Relaxed structures: P63/mmc Mg(0001) on Pmmn RuB2(110)

10 cells of Mg(0001) on 4 of RuB2(110), with [1-100] along [1-10]; the film is strained by +2.8% and +0.2% in the plane and −0.7% along its normal. The learned potential PET-MAD placed the film on the substrate, for up to three pairs of terminations. DFT then relaxed up to 6 Å on each side of the interface, with the rest of the substrate held and the rest of the film rigid, and the same atoms of each slab alone.

The interface (B80Mg50Ru40), relaxed in r2SCAN+rVV10:
170
Lattice="0 5.4553 0 -16.1508 0 0 0 0 35.84" pbc="T T F"
B -13.548 1.454 6.615
B -9.51 1.454 6.615
B -5.473 1.454 6.615
B -1.435 1.454 6.615
B -14.712 4.181 6.615
B -10.674 4.181 6.615
B -6.637 4.181 6.615
B -2.599 4.181 6.615
Ru -15.531 0.614 7.008
Ru -11.493 0.614 7.008
Ru -7.456 0.614 7.008
Ru -3.418 0.614 7.008
Ru -12.727 3.344 7.008
Ru -8.689 3.344 7.008
Ru -4.652 3.344 7.008
Ru -0.614 3.344 7.008
B -14.706 2.57 7.277
B -10.668 2.57 7.277
B -6.63 2.57 7.277
B -2.592 2.57 7.277
B -13.551 5.298 7.272
B -9.513 5.298 7.272
B -5.475 5.298 7.272
B -1.438 5.298 7.272
B -14.688 0.214 8.901
B -10.65 0.214 8.901
B -6.612 0.214 8.901
B -2.575 0.214 8.901
B -13.574 2.943 8.901
B -9.536 2.943 8.901
B -5.498 2.943 8.901
B -1.461 2.943 8.901
Ru -15.534 2.172 9.414
Ru -11.497 2.172 9.414
Ru -7.459 2.172 9.414
Ru -3.421 2.172 9.414
Ru -12.726 4.9 9.415
Ru -8.689 4.9 9.415
Ru -4.651 4.9 9.415
Ru -0.613 4.9 9.415
B -13.58 1.389 9.855
B -9.543 1.389 9.855
B -5.505 1.389 9.855
B -1.467 1.389 9.855
B -14.681 4.117 9.854
B -10.643 4.117 9.854
B -6.606 4.117 9.854
B -2.568 4.117 9.854
B -14.688 1.726 11.332
B -10.65 1.726 11.332
B -6.613 1.726 11.332
B -2.575 1.726 11.332
B -13.576 4.454 11.332
B -9.538 4.454 11.332
B -5.5 4.454 11.332
B -1.463 4.454 11.332
Ru -12.731 0.954 11.808
Ru -8.694 0.954 11.808
Ru -4.656 0.954 11.808
Ru -0.618 0.954 11.808
Ru -15.533 3.682 11.808
Ru -11.495 3.682 11.808
Ru -7.457 3.682 11.808
Ru -3.42 3.682 11.808
B -14.688 0.182 12.283
B -10.65 0.182 12.283
B -6.613 0.182 12.283
B -2.575 0.182 12.283
B -13.576 2.91 12.283
B -9.538 2.91 12.283
B -5.5 2.91 12.283
B -1.463 2.91 12.283
B -13.585 0.521 13.763
B -9.546 0.513 13.76
B -5.506 0.521 13.766
B -1.471 0.528 13.773
B -14.683 3.25 13.766
B -10.642 3.241 13.76
B -6.604 3.248 13.763
B -2.566 3.256 13.773
Ru -12.719 2.467 14.232
Ru -8.683 2.455 14.227
Ru -4.645 2.461 14.221
Ru -0.609 2.471 14.233
Ru -15.544 5.189 14.221
Ru -11.505 5.182 14.226
Ru -7.469 5.194 14.232
Ru -3.429 5.199 14.234
B -14.682 1.698 14.71
B -10.643 1.685 14.705
B -6.604 1.694 14.714
B -2.568 1.705 14.733
B -13.585 4.422 14.715
B -9.546 4.413 14.705
B -5.507 4.425 14.71
B -1.47 4.433 14.733
B -9.541 2.043 16.253
B -13.574 2.086 16.261
B -5.495 2.055 16.261
B -1.454 2.098 16.293
B -14.695 4.784 16.262
B -10.648 4.77 16.253
B -6.614 4.811 16.26
B -2.583 4.826 16.292
Ru -15.52 1.269 16.627
Ru -11.474 1.256 16.641
Ru -8.714 3.985 16.643
Ru -4.671 3.994 16.626
Ru -7.464 1.322 16.669
Ru -3.434 1.331 16.663
Ru -12.724 4.052 16.669
Ru -0.604 4.057 16.662
B -13.527 0.522 17.028
B -6.663 3.248 17.028
B -9.493 0.468 17.092
B -5.5 0.48 17.131
B -1.447 0.542 17.104
B -14.688 3.21 17.131
B -10.695 3.195 17.095
B -2.592 3.271 17.101
Mg -9.196 2.244 18.857
Mg -12.644 2.297 18.867
Mg -10.972 4.969 18.858
Mg -7.521 5.024 18.864
Mg -5.837 2.172 18.968
Mg -14.319 4.896 18.977
Mg -15.874 2.238 19.087
Mg -4.28 4.97 19.076
Mg -2.759 2.126 19.205
Mg -1.242 4.856 19.209
Mg -14.065 1.316 21.509
Mg -10.873 1.336 21.486
Mg -7.694 1.33 21.518
Mg -6.095 4.044 21.505
Mg -12.465 4.057 21.52
Mg -9.287 4.065 21.487
Mg -4.474 1.308 21.599
Mg -1.165 1.309 21.616
Mg -15.688 4.035 21.602
Mg -2.849 4.036 21.613
Mg -15.734 2.193 24.089
Mg -12.504 2.193 24.089
Mg -9.273 2.193 24.089
Mg -6.043 2.193 24.089
Mg -2.813 2.193 24.089
Mg -14.119 4.92 24.089
Mg -10.888 4.92 24.089
Mg -7.658 4.92 24.089
Mg -4.428 4.92 24.089
Mg -1.198 4.92 24.089
Mg -14.117 1.318 26.667
Mg -10.887 1.318 26.667
Mg -7.657 1.318 26.667
Mg -4.427 1.318 26.667
Mg -1.197 1.318 26.667
Mg -15.732 4.045 26.667
Mg -12.502 4.045 26.667
Mg -9.272 4.045 26.667
Mg -6.042 4.045 26.667
Mg -2.812 4.045 26.667
Mg -15.734 2.193 29.263
Mg -12.504 2.193 29.263
Mg -9.273 2.193 29.263
Mg -6.043 2.193 29.263
Mg -2.813 2.193 29.263
Mg -14.119 4.92 29.263
Mg -10.888 4.92 29.263
Mg -7.658 4.92 29.263
Mg -4.428 4.92 29.263
Mg -1.198 4.92 29.263

The strained slab of P63/mmc Mg(0001) alone (Mg50), relaxed in r2SCAN+rVV10:
50
Lattice="0 5.4553 0 -16.1508 0 0 0 0 24" pbc="T T F"
Mg -15.74 2.214 6.83
Mg -12.51 2.215 6.831
Mg -9.278 2.214 6.831
Mg -6.049 2.213 6.83
Mg -2.822 2.214 6.831
Mg -14.124 4.942 6.829
Mg -10.893 4.942 6.83
Mg -7.663 4.942 6.831
Mg -4.434 4.943 6.829
Mg -1.205 4.941 6.831
Mg -14.123 1.349 9.426
Mg -10.893 1.349 9.424
Mg -7.66 1.345 9.425
Mg -4.434 1.343 9.424
Mg -1.204 1.349 9.424
Mg -15.738 4.077 9.424
Mg -12.508 4.077 9.424
Mg -9.277 4.076 9.424
Mg -6.048 4.07 9.424
Mg -2.82 4.074 9.424
Mg -15.737 2.212 11.997
Mg -12.507 2.212 11.997
Mg -9.277 2.212 11.997
Mg -6.047 2.212 11.997
Mg -2.817 2.212 11.997
Mg -14.122 4.94 11.997
Mg -10.892 4.94 11.997
Mg -7.662 4.94 11.997
Mg -4.432 4.94 11.997
Mg -1.202 4.94 11.997
Mg -14.121 1.337 14.576
Mg -10.891 1.337 14.576
Mg -7.661 1.337 14.576
Mg -4.431 1.337 14.576
Mg -1.2 1.337 14.576
Mg -15.736 4.065 14.576
Mg -12.506 4.065 14.576
Mg -9.276 4.065 14.576
Mg -6.046 4.065 14.576
Mg -2.816 4.065 14.576
Mg -15.737 2.212 17.171
Mg -12.507 2.212 17.171
Mg -9.277 2.212 17.171
Mg -6.047 2.212 17.171
Mg -2.817 2.212 17.171
Mg -14.122 4.94 17.171
Mg -10.892 4.94 17.171
Mg -7.662 4.94 17.171
Mg -4.432 4.94 17.171
Mg -1.202 4.94 17.171
